Relaxed structures: Fm-3m CaO(100) on Ia-3 In2O3(100)

9 cells of CaO(100) on 1 of In2O3(100), with [01-1] along [001]; the film is strained by −0.2% and −0.2% in the plane and +0.3% along its normal. The learned potential PET-MAD placed the film on the substrate, for up to three pairs of terminations. DFT then relaxed up to 6 Å on each side of the interface, with the rest of the substrate held and the rest of the film rigid, and the same atoms of each slab alone.

The interface (72 Ca, 64 In and 168 O atoms), relaxed in r2SCAN+rVV10:
304
Lattice="10.1503 0 0 0 10.1503 0 0 0 53.76" pbc="T T F"
O 9.063 6.175 7.026
In 9.81 7.582 8.235
In 8.007 5.124 8.444
In 4.911 7.549 8.553
O 1.586 8.314 8.678
In 2.464 0.05 8.767
O 6.762 7.004 8.787
O 3.758 1.6 9.131
O 9.254 3.575 9.241
O 6.848 0.972 9.326
O 3.711 6.112 9.332
O 8.887 9.05 9.323
O 6.502 4.15 9.515
O 4.014 9.008 9.633
O 1.096 1.173 9.776
O 9.12 6.37 9.905
In 7.719 2.528 10.352
In 5.231 0.528 10.467
In 2.558 7.486 10.58
In 7.685 7.775 10.63
In 2.567 2.405 10.697
In 5.186 5.231 10.666
In 10.044 4.728 10.777
In 10.078 9.917 10.751
O 6.163 8.992 11.548
O 9.011 1.278 11.64
O 3.969 3.799 11.569
O 1.167 6.225 11.588
O 1.588 8.976 11.832
O 3.58 1.018 11.948
O 1.238 3.496 11.941
O 6.661 6.248 11.885
O 6.303 1.668 12.008
O 8.538 3.937 12.011
O 3.912 6.586 12.033
O 8.939 8.676 12.165
In 7.537 0.091 12.811
In 2.576 5.068 12.82
In 0.34 7.61 13.149
In 5.429 7.638 13.117
In 4.767 2.494 13.168
In 9.784 2.545 13.166
In 7.593 5.089 13.484
In 2.547 10.12 13.473
O 1.201 1.568 14.247
O 6.276 3.507 14.247
O 8.949 6.643 14.247
O 3.874 8.582 14.247
O 8.582 1.111 14.337
O 3.507 3.964 14.337
O 1.568 6.186 14.337
O 6.643 9.04 14.337
O 3.964 1.201 14.704
O 9.04 3.874 14.704
O 6.186 6.276 14.704
O 1.111 8.949 14.704
In 0 0.34 15.674
In 2.538 2.538 15.674
In 7.613 2.538 15.674
In 5.075 4.735 15.674
In 0 5.415 15.674
In 2.538 7.613 15.674
In 7.613 7.613 15.674
In 5.075 9.81 15.674
O 6.186 1.201 16.643
O 1.111 3.874 16.643
O 3.964 6.276 16.643
O 9.04 8.949 16.643
O 1.568 1.111 17.01
O 6.643 3.964 17.01
O 8.582 6.186 17.01
O 3.507 9.04 17.01
O 8.949 1.568 17.1
O 3.874 3.507 17.1
O 1.201 6.643 17.1
O 6.276 8.582 17.1
In 7.613 0 17.871
In 2.538 5.075 17.871
In 0.34 2.538 18.211
In 5.415 2.538 18.211
In 4.735 7.613 18.211
In 9.81 7.613 18.211
In 2.538 0 18.552
In 7.613 5.075 18.552
O 3.874 1.568 19.322
O 8.949 3.507 19.322
O 6.276 6.643 19.322
O 1.201 8.582 19.322
O 6.643 1.111 19.412
O 1.568 3.964 19.412
O 3.507 6.186 19.412
O 8.582 9.04 19.412
O 1.111 1.201 19.779
O 6.186 3.874 19.779
O 9.04 6.276 19.779
O 3.964 8.949 19.779
In 5.075 0.34 20.749
In 2.538 2.538 20.749
In 7.613 2.538 20.749
In 0 4.735 20.749
In 5.075 5.415 20.749
In 2.538 7.613 20.749
In 7.613 7.613 20.749
In 0 9.81 20.749
O 9.04 1.201 21.718
O 3.964 3.874 21.718
O 1.111 6.276 21.718
O 6.186 8.949 21.718
O 3.507 1.111 22.085
O 8.582 3.964 22.085
O 6.643 6.186 22.085
O 1.568 9.04 22.085
O 6.276 1.568 22.176
O 1.201 3.507 22.176
O 3.874 6.643 22.176
O 8.949 8.582 22.176
In 7.607 0.018 22.938
In 2.518 5.086 22.982
In 4.74 2.542 23.279
In 9.811 2.547 23.285
In 0.34 7.599 23.297
In 5.382 7.629 23.26
In 7.588 5.058 23.618
In 2.542 10.143 23.604
O 1.204 1.543 24.325
O 6.262 3.519 24.393
O 3.836 8.559 24.388
O 8.566 1.125 24.478
O 3.553 3.967 24.486
O 1.528 6.223 24.477
O 8.899 6.631 24.501
O 6.566 9.098 24.474
O 9.02 3.893 24.835
O 6.165 6.299 24.827
O 1.084 8.985 24.785
O 4.017 1.185 24.862
In 2.547 2.47 25.741
In 7.555 7.697 25.718
In 10.141 0.303 25.806
In 7.605 2.584 25.791
In 5.015 4.836 25.83
In 10.031 5.465 25.942
In 2.453 7.72 25.865
In 4.984 9.684 25.887
O 1.284 3.969 26.434
O 9.038 8.848 26.702
O 3.852 6.29 26.833
O 6.192 1.045 26.856
O 1.41 1.222 27.121
O 6.543 3.987 27.112
O 8.816 1.516 27.206
O 1.016 6.856 27.166
O 3.415 9.182 27.175
O 6.321 8.322 27.301
O 3.694 3.463 27.372
In 2.288 5.239 27.75
In 7.659 9.913 27.836
In 0.148 2.826 27.91
O 9.336 4.685 27.863
In 5.367 2.527 28.007
Ca 4.419 7.774 28.705
Ca 2.866 0.565 28.831
Ca 0.254 7.794 29.203
Ca 7.36 4.675 29.331
O 1.506 2.743 29.621
O 2.076 5.864 29.718
O 8.481 9.653 29.742
O 5.426 9.633 29.823
O 5.486 6.125 29.923
O 5.493 2.903 29.977
O 1.542 9.494 29.957
O 8.691 2.794 30.066
Ca 3.884 4.519 30.14
O 8.767 6.372 30.127
Ca 7.047 7.833 30.117
Ca 0.043 1.003 30.194
Ca 0.134 4.619 30.158
Ca 6.931 1.19 30.312
O 3.612 4.467 32.345
Ca 1.94 9.487 32.285
Ca 5.15 9.555 32.307
O 0.178 1.097 32.412
Ca 1.926 2.738 32.405
O 0.258 4.503 32.411
Ca 5.338 6.209 32.387
Ca 8.692 6.214 32.432
Ca 1.945 6.266 32.385
O 6.987 7.917 32.389
O 3.581 1.139 32.473
O 6.99 1.103 32.461
Ca 5.29 2.803 32.476
Ca 8.648 2.882 32.45
O 6.986 4.496 32.501
O 3.615 7.843 32.498
O 0.227 7.872 32.503
Ca 8.709 9.502 32.51
Ca 0.22 1.109 34.807
Ca 3.603 1.109 34.807
Ca 6.987 1.109 34.807
O 1.912 2.801 34.807
O 5.295 2.801 34.807
O 8.678 2.801 34.807
Ca 0.22 4.493 34.807
Ca 3.603 4.493 34.807
Ca 6.987 4.493 34.807
O 1.912 6.184 34.807
O 5.295 6.184 34.807
O 8.678 6.184 34.807
Ca 0.22 7.876 34.807
Ca 3.603 7.876 34.807
Ca 6.987 7.876 34.807
O 1.912 9.568 34.807
O 5.295 9.568 34.807
O 8.678 9.568 34.807
O 0.22 1.109 37.212
O 3.603 1.109 37.212
O 6.987 1.109 37.212
Ca 1.912 2.801 37.212
Ca 5.295 2.801 37.212
Ca 8.678 2.801 37.212
O 0.22 4.493 37.212
O 3.603 4.493 37.212
O 6.987 4.493 37.212
Ca 1.912 6.184 37.212
Ca 5.295 6.184 37.212
Ca 8.678 6.184 37.212
O 0.22 7.876 37.212
O 3.603 7.876 37.212
O 6.987 7.876 37.212
Ca 1.912 9.568 37.212
Ca 5.295 9.568 37.212
Ca 8.678 9.568 37.212
Ca 0.22 1.109 39.617
Ca 3.603 1.109 39.617
Ca 6.987 1.109 39.617
O 1.912 2.801 39.617
O 5.295 2.801 39.617
O 8.678 2.801 39.617
Ca 0.22 4.493 39.617
Ca 3.603 4.493 39.617
Ca 6.987 4.493 39.617
O 1.912 6.184 39.617
O 5.295 6.184 39.617
O 8.678 6.184 39.617
Ca 0.22 7.876 39.617
Ca 3.603 7.876 39.617
Ca 6.987 7.876 39.617
O 1.912 9.568 39.617
O 5.295 9.568 39.617
O 8.678 9.568 39.617
O 0.22 1.109 42.022
O 3.603 1.109 42.022
O 6.987 1.109 42.022
Ca 1.912 2.801 42.022
Ca 5.295 2.801 42.022
Ca 8.678 2.801 42.022
O 0.22 4.493 42.022
O 3.603 4.493 42.022
O 6.987 4.493 42.022
Ca 1.912 6.184 42.022
Ca 5.295 6.184 42.022
Ca 8.678 6.184 42.022
O 0.22 7.876 42.022
O 3.603 7.876 42.022
O 6.987 7.876 42.022
Ca 1.912 9.568 42.022
Ca 5.295 9.568 42.022
Ca 8.678 9.568 42.022
Ca 0.221 1.108 44.414
Ca 3.604 1.108 44.414
Ca 6.988 1.108 44.414
O 1.911 2.801 44.404
O 5.294 2.801 44.404
O 8.678 2.801 44.404
Ca 0.221 4.492 44.414
Ca 3.604 4.492 44.414
Ca 6.988 4.492 44.414
O 1.911 6.184 44.404
O 5.294 6.184 44.404
O 8.678 6.184 44.404
Ca 0.221 7.875 44.414
Ca 3.604 7.875 44.414
Ca 6.988 7.875 44.414
O 1.911 9.567 44.404
O 5.294 9.567 44.404
O 8.678 9.567 44.404
O 0.219 1.106 46.752
O 3.603 1.106 46.752
O 6.986 1.106 46.752
Ca 1.913 2.798 46.783
Ca 5.296 2.798 46.783
Ca 8.679 2.798 46.783
O 0.219 4.49 46.752
O 3.603 4.49 46.752
O 6.986 4.49 46.752
Ca 1.913 6.181 46.783
Ca 5.296 6.181 46.783
Ca 8.679 6.181 46.783
O 0.219 7.873 46.752
O 3.603 7.873 46.752
O 6.986 7.873 46.752
Ca 1.913 9.565 46.783
Ca 5.296 9.565 46.783
Ca 8.679 9.565 46.783

The strained slab of Fm-3m CaO(100) alone (72 Ca and 72 O atoms), relaxed in r2SCAN+rVV10:
144
Lattice="10.1503 0 0 0 10.1503 0 0 0 30.24" pbc="T T F"
Ca 0.175 1.093 6.762
Ca 3.558 1.093 6.762
Ca 6.942 1.093 6.762
O 1.866 2.785 6.783
O 5.25 2.785 6.783
O 8.633 2.785 6.783
Ca 0.175 4.477 6.762
Ca 3.558 4.477 6.762
Ca 6.942 4.477 6.762
O 1.866 6.168 6.783
O 5.25 6.168 6.783
O 8.633 6.168 6.783
Ca 0.175 7.86 6.762
Ca 3.558 7.86 6.762
Ca 6.942 7.86 6.762
O 1.866 9.552 6.783
O 5.25 9.552 6.783
O 8.633 9.552 6.783
O 0.174 1.094 9.114
O 3.558 1.094 9.114
O 6.941 1.094 9.114
Ca 1.866 2.785 9.124
Ca 5.25 2.785 9.124
Ca 8.633 2.785 9.124
O 0.174 4.477 9.114
O 3.558 4.477 9.114
O 6.941 4.477 9.114
Ca 1.866 6.169 9.124
Ca 5.25 6.169 9.124
Ca 8.633 6.169 9.124
O 0.174 7.861 9.114
O 3.558 7.861 9.114
O 6.941 7.861 9.114
Ca 1.866 9.552 9.124
Ca 5.25 9.552 9.124
Ca 8.633 9.552 9.124
Ca 0.175 1.094 11.513
Ca 3.558 1.094 11.513
Ca 6.941 1.094 11.513
O 1.866 2.786 11.513
O 5.25 2.786 11.513
O 8.633 2.786 11.513
Ca 0.175 4.478 11.513
Ca 3.558 4.478 11.513
Ca 6.941 4.478 11.513
O 1.866 6.17 11.513
O 5.25 6.17 11.513
O 8.633 6.17 11.513
Ca 0.175 7.861 11.513
Ca 3.558 7.861 11.513
Ca 6.941 7.861 11.513
O 1.866 9.553 11.513
O 5.25 9.553 11.513
O 8.633 9.553 11.513
O 0.175 1.094 13.918
O 3.558 1.094 13.918
O 6.941 1.094 13.918
Ca 1.866 2.786 13.918
Ca 5.25 2.786 13.918
Ca 8.633 2.786 13.918
O 0.175 4.478 13.918
O 3.558 4.478 13.918
O 6.941 4.478 13.918
Ca 1.866 6.17 13.918
Ca 5.25 6.17 13.918
Ca 8.633 6.17 13.918
O 0.175 7.861 13.918
O 3.558 7.861 13.918
O 6.941 7.861 13.918
Ca 1.866 9.553 13.918
Ca 5.25 9.553 13.918
Ca 8.633 9.553 13.918
Ca 0.175 1.094 16.323
Ca 3.558 1.094 16.323
Ca 6.941 1.094 16.323
O 1.866 2.786 16.323
O 5.25 2.786 16.323
O 8.633 2.786 16.323
Ca 0.175 4.478 16.323
Ca 3.558 4.478 16.323
Ca 6.941 4.478 16.323
O 1.866 6.17 16.323
O 5.25 6.17 16.323
O 8.633 6.17 16.323
Ca 0.175 7.861 16.323
Ca 3.558 7.861 16.323
Ca 6.941 7.861 16.323
O 1.866 9.553 16.323
O 5.25 9.553 16.323
O 8.633 9.553 16.323
O 0.175 1.094 18.727
O 3.558 1.094 18.727
O 6.941 1.094 18.727
Ca 1.866 2.786 18.727
Ca 5.25 2.786 18.727
Ca 8.633 2.786 18.727
O 0.175 4.478 18.727
O 3.558 4.478 18.727
O 6.941 4.478 18.727
Ca 1.866 6.17 18.727
Ca 5.25 6.17 18.727
Ca 8.633 6.17 18.727
O 0.175 7.861 18.727
O 3.558 7.861 18.727
O 6.941 7.861 18.727
Ca 1.866 9.553 18.727
Ca 5.25 9.553 18.727
Ca 8.633 9.553 18.727
Ca 0.175 1.093 21.12
Ca 3.559 1.093 21.12
Ca 6.942 1.093 21.12
O 1.865 2.786 21.11
O 5.249 2.786 21.11
O 8.632 2.786 21.11
Ca 0.175 4.477 21.12
Ca 3.559 4.477 21.12
Ca 6.942 4.477 21.12
O 1.865 6.169 21.11
O 5.249 6.169 21.11
O 8.632 6.169 21.11
Ca 0.175 7.86 21.12
Ca 3.559 7.86 21.12
Ca 6.942 7.86 21.12
O 1.865 9.553 21.11
O 5.249 9.553 21.11
O 8.632 9.553 21.11
O 0.174 1.091 23.458
O 3.558 1.091 23.458
O 6.941 1.091 23.458
Ca 1.867 2.783 23.489
Ca 5.251 2.783 23.489
Ca 8.634 2.783 23.489
O 0.174 4.475 23.458
O 3.558 4.475 23.458
O 6.941 4.475 23.458
Ca 1.867 6.167 23.489
Ca 5.251 6.167 23.489
Ca 8.634 6.167 23.489
O 0.174 7.858 23.458
O 3.558 7.858 23.458
O 6.941 7.858 23.458
Ca 1.867 9.55 23.489
Ca 5.251 9.55 23.489
Ca 8.634 9.55 23.489

The interface (72 Ca, 64 In and 168 O atoms), relaxed in r2SCAN+rVV10:
304
Lattice="10.1503 0 0 0 10.1503 0 0 0 56" pbc="T T F"
O 6.409 3.886 7.35
O 8.836 6.259 7.349
In 5.575 2.577 8.558
In 7.619 5.078 8.581
In 9.663 7.572 8.559
In 2.544 0 9.11
O 1.368 8.387 9.249
O 3.721 1.761 9.252
O 6.556 1.081 9.616
O 8.963 3.626 9.592
O 6.267 6.527 9.589
O 8.681 9.07 9.613
O 1.162 1.143 10.097
O 3.92 9.009 10.102
O 6.185 3.774 10.2
O 9.039 6.376 10.197
In 7.704 2.471 10.861
In 7.526 7.684 10.859
In 5.189 0.315 10.963
In 2.545 2.448 11.013
In 9.93 4.764 11.045
In 5.3 5.39 11.041
In 2.536 7.704 11.014
In 10.041 9.839 10.963
O 3.901 3.886 11.877
O 1.177 6.267 11.879
O 9.044 1.218 11.963
O 6.186 8.935 11.963
O 1.169 3.529 12.216
O 3.909 6.622 12.217
O 3.561 1.08 12.269
O 1.516 9.072 12.269
O 6.309 1.545 12.42
O 8.54 3.906 12.396
O 6.691 6.246 12.394
O 8.921 8.608 12.42
In 2.538 5.075 13.125
In 7.613 0.001 13.179
In 4.769 2.532 13.482
In 9.796 2.534 13.5
In 0.306 7.62 13.484
In 5.43 7.617 13.499
In 2.538 0 13.843
In 7.613 5.076 13.873
O 1.201 1.568 14.601
O 6.276 3.507 14.601
O 8.949 6.643 14.601
O 3.874 8.582 14.601
O 8.582 1.111 14.691
O 3.507 3.964 14.691
O 1.568 6.186 14.691
O 6.643 9.04 14.691
O 3.964 1.201 15.058
O 9.04 3.874 15.058
O 6.186 6.276 15.058
O 1.111 8.949 15.058
In 0 0.34 16.028
In 2.538 2.538 16.028
In 7.613 2.538 16.028
In 5.075 4.735 16.028
In 0 5.415 16.028
In 2.538 7.613 16.028
In 7.613 7.613 16.028
In 5.075 9.81 16.028
O 6.186 1.201 16.997
O 1.111 3.874 16.997
O 3.964 6.276 16.997
O 9.04 8.949 16.997
O 1.568 1.111 17.364
O 6.643 3.964 17.364
O 8.582 6.186 17.364
O 3.507 9.04 17.364
O 8.949 1.568 17.454
O 3.874 3.507 17.454
O 1.201 6.643 17.454
O 6.276 8.582 17.454
In 7.613 0 18.225
In 2.538 5.075 18.225
In 0.34 2.538 18.565
In 5.415 2.538 18.565
In 4.735 7.613 18.565
In 9.81 7.613 18.565
In 2.538 0 18.906
In 7.613 5.075 18.906
O 3.874 1.568 19.676
O 8.949 3.507 19.676
O 6.276 6.643 19.676
O 1.201 8.582 19.676
O 6.643 1.111 19.766
O 1.568 3.964 19.766
O 3.507 6.186 19.766
O 8.582 9.04 19.766
O 1.111 1.201 20.133
O 6.186 3.874 20.133
O 9.04 6.276 20.133
O 3.964 8.949 20.133
In 5.075 0.34 21.103
In 2.538 2.538 21.103
In 7.613 2.538 21.103
In 0 4.735 21.103
In 5.075 5.415 21.103
In 2.538 7.613 21.103
In 7.613 7.613 21.103
In 0 9.81 21.103
O 9.04 1.201 22.073
O 3.964 3.874 22.073
O 1.111 6.276 22.073
O 6.186 8.949 22.073
O 3.507 1.111 22.439
O 8.582 3.964 22.439
O 6.643 6.186 22.439
O 1.568 9.04 22.439
O 6.276 1.568 22.53
O 1.201 3.507 22.53
O 3.874 6.643 22.53
O 8.949 8.582 22.53
In 7.612 0.001 23.289
In 2.538 5.075 23.267
In 4.721 2.526 23.635
In 0.353 7.622 23.635
In 9.843 2.533 23.657
In 5.383 7.617 23.657
In 7.614 5.077 24.017
In 2.538 10.149 23.966
O 1.231 1.548 24.723
O 3.464 3.904 24.745
O 1.608 6.243 24.745
O 3.842 8.598 24.725
O 8.634 1.092 24.832
O 6.59 9.06 24.83
O 6.249 3.512 24.901
O 8.978 6.641 24.908
O 3.983 1.199 25.172
O 1.089 8.946 25.173
O 8.972 3.89 25.264
O 6.254 6.263 25.266
In 7.595 2.402 26.122
In 4.876 4.758 26.074
In 0.2 5.389 26.079
In 7.628 7.755 26.124
In 0.08 0.324 26.186
In 4.992 9.821 26.19
In 2.638 2.445 26.276
In 2.433 7.699 26.276
O 1.147 3.796 26.936
O 3.927 6.347 26.933
O 6.284 1.065 27.055
O 8.929 9.098 27.066
O 1.471 1.093 27.525
O 3.933 3.596 27.536
O 1.149 6.544 27.544
O 3.591 9.055 27.526
O 8.769 1.819 27.843
O 6.432 8.355 27.826
In 7.602 0.011 28.258
In 2.545 5.066 28.406
In 0.425 2.572 28.544
In 4.639 7.575 28.54
O 1.361 3.895 29.696
O 3.732 6.238 29.695
O 9.392 1.617 31.775
Ca 4.283 3.34 31.812
Ca 0.958 6.672 31.804
O 5.996 8.404 31.786
Ca 0.954 10.074 31.844
O 2.635 1.604 31.936
O 6.019 1.61 31.872
Ca 7.694 3.336 31.857
Ca 0.963 3.36 31.857
O 6.033 4.984 31.931
O 9.348 5.034 31.942
Ca 4.277 6.656 31.853
Ca 7.697 6.684 31.859
O 2.605 8.421 31.939
O 9.375 8.401 31.882
Ca 4.284 10.092 31.855
Ca 7.698 10.079 31.912
O 2.624 5.003 32.074
Ca 2.621 1.631 34.238
Ca 5.992 1.635 34.235
Ca 9.401 1.635 34.237
O 4.323 3.305 34.237
O 7.703 3.296 34.224
Ca 5.998 5.004 34.238
Ca 9.392 5.014 34.24
O 0.92 6.708 34.237
O 7.684 6.719 34.227
Ca 2.616 8.385 34.238
Ca 5.988 8.381 34.238
Ca 9.401 8.379 34.233
O 0.911 10.091 34.225
O 4.328 10.078 34.226
O 7.695 10.084 34.217
O 0.913 3.305 34.274
Ca 2.62 5.008 34.288
O 4.326 6.711 34.272
O 2.62 1.624 36.634
O 6.003 1.624 36.634
O 9.386 1.624 36.634
Ca 0.928 3.316 36.634
Ca 4.311 3.316 36.634
Ca 7.695 3.316 36.634
O 2.62 5.008 36.634
O 6.003 5.008 36.634
O 9.386 5.008 36.634
Ca 0.928 6.699 36.634
Ca 4.311 6.699 36.634
Ca 7.695 6.699 36.634
O 2.62 8.391 36.634
O 6.003 8.391 36.634
O 9.386 8.391 36.634
Ca 0.928 10.083 36.634
Ca 4.311 10.083 36.634
Ca 7.695 10.083 36.634
Ca 2.62 1.624 39.038
Ca 6.003 1.624 39.038
Ca 9.386 1.624 39.038
O 0.928 3.316 39.038
O 4.311 3.316 39.038
O 7.695 3.316 39.038
Ca 2.62 5.008 39.038
Ca 6.003 5.008 39.038
Ca 9.386 5.008 39.038
O 0.928 6.699 39.038
O 4.311 6.699 39.038
O 7.695 6.699 39.038
Ca 2.62 8.391 39.038
Ca 6.003 8.391 39.038
Ca 9.386 8.391 39.038
O 0.928 10.083 39.038
O 4.311 10.083 39.038
O 7.695 10.083 39.038
O 2.62 1.624 41.443
O 6.003 1.624 41.443
O 9.386 1.624 41.443
Ca 0.928 3.316 41.443
Ca 4.311 3.316 41.443
Ca 7.695 3.316 41.443
O 2.62 5.008 41.443
O 6.003 5.008 41.443
O 9.386 5.008 41.443
Ca 0.928 6.699 41.443
Ca 4.311 6.699 41.443
Ca 7.695 6.699 41.443
O 2.62 8.391 41.443
O 6.003 8.391 41.443
O 9.386 8.391 41.443
Ca 0.928 10.083 41.443
Ca 4.311 10.083 41.443
Ca 7.695 10.083 41.443
Ca 2.62 1.624 43.848
Ca 6.003 1.624 43.848
Ca 9.386 1.624 43.848
O 0.928 3.316 43.848
O 4.311 3.316 43.848
O 7.695 3.316 43.848
Ca 2.62 5.008 43.848
Ca 6.003 5.008 43.848
Ca 9.386 5.008 43.848
O 0.928 6.699 43.848
O 4.311 6.699 43.848
O 7.695 6.699 43.848
Ca 2.62 8.391 43.848
Ca 6.003 8.391 43.848
Ca 9.386 8.391 43.848
O 0.928 10.083 43.848
O 4.311 10.083 43.848
O 7.695 10.083 43.848
O 2.619 1.624 46.23
O 6.002 1.624 46.23
O 9.386 1.624 46.23
Ca 0.929 3.315 46.241
Ca 4.312 3.315 46.241
Ca 7.696 3.315 46.241
O 2.619 5.008 46.23
O 6.002 5.008 46.23
O 9.386 5.008 46.23
Ca 0.929 6.699 46.241
Ca 4.312 6.699 46.241
Ca 7.696 6.699 46.241
O 2.619 8.391 46.23
O 6.002 8.391 46.23
O 9.386 8.391 46.23
Ca 0.929 10.082 46.241
Ca 4.312 10.082 46.241
Ca 7.696 10.082 46.241
Ca 2.621 1.621 48.609
Ca 6.004 1.621 48.609
Ca 9.387 1.621 48.609
O 0.927 3.313 48.578
O 4.311 3.313 48.578
O 7.694 3.313 48.578
Ca 2.621 5.005 48.609
Ca 6.004 5.005 48.609
Ca 9.387 5.005 48.609
O 0.927 6.697 48.578
O 4.311 6.697 48.578
O 7.694 6.697 48.578
Ca 2.621 8.388 48.609
Ca 6.004 8.388 48.609
Ca 9.387 8.388 48.609
O 0.927 10.08 48.578
O 4.311 10.08 48.578
O 7.694 10.08 48.578
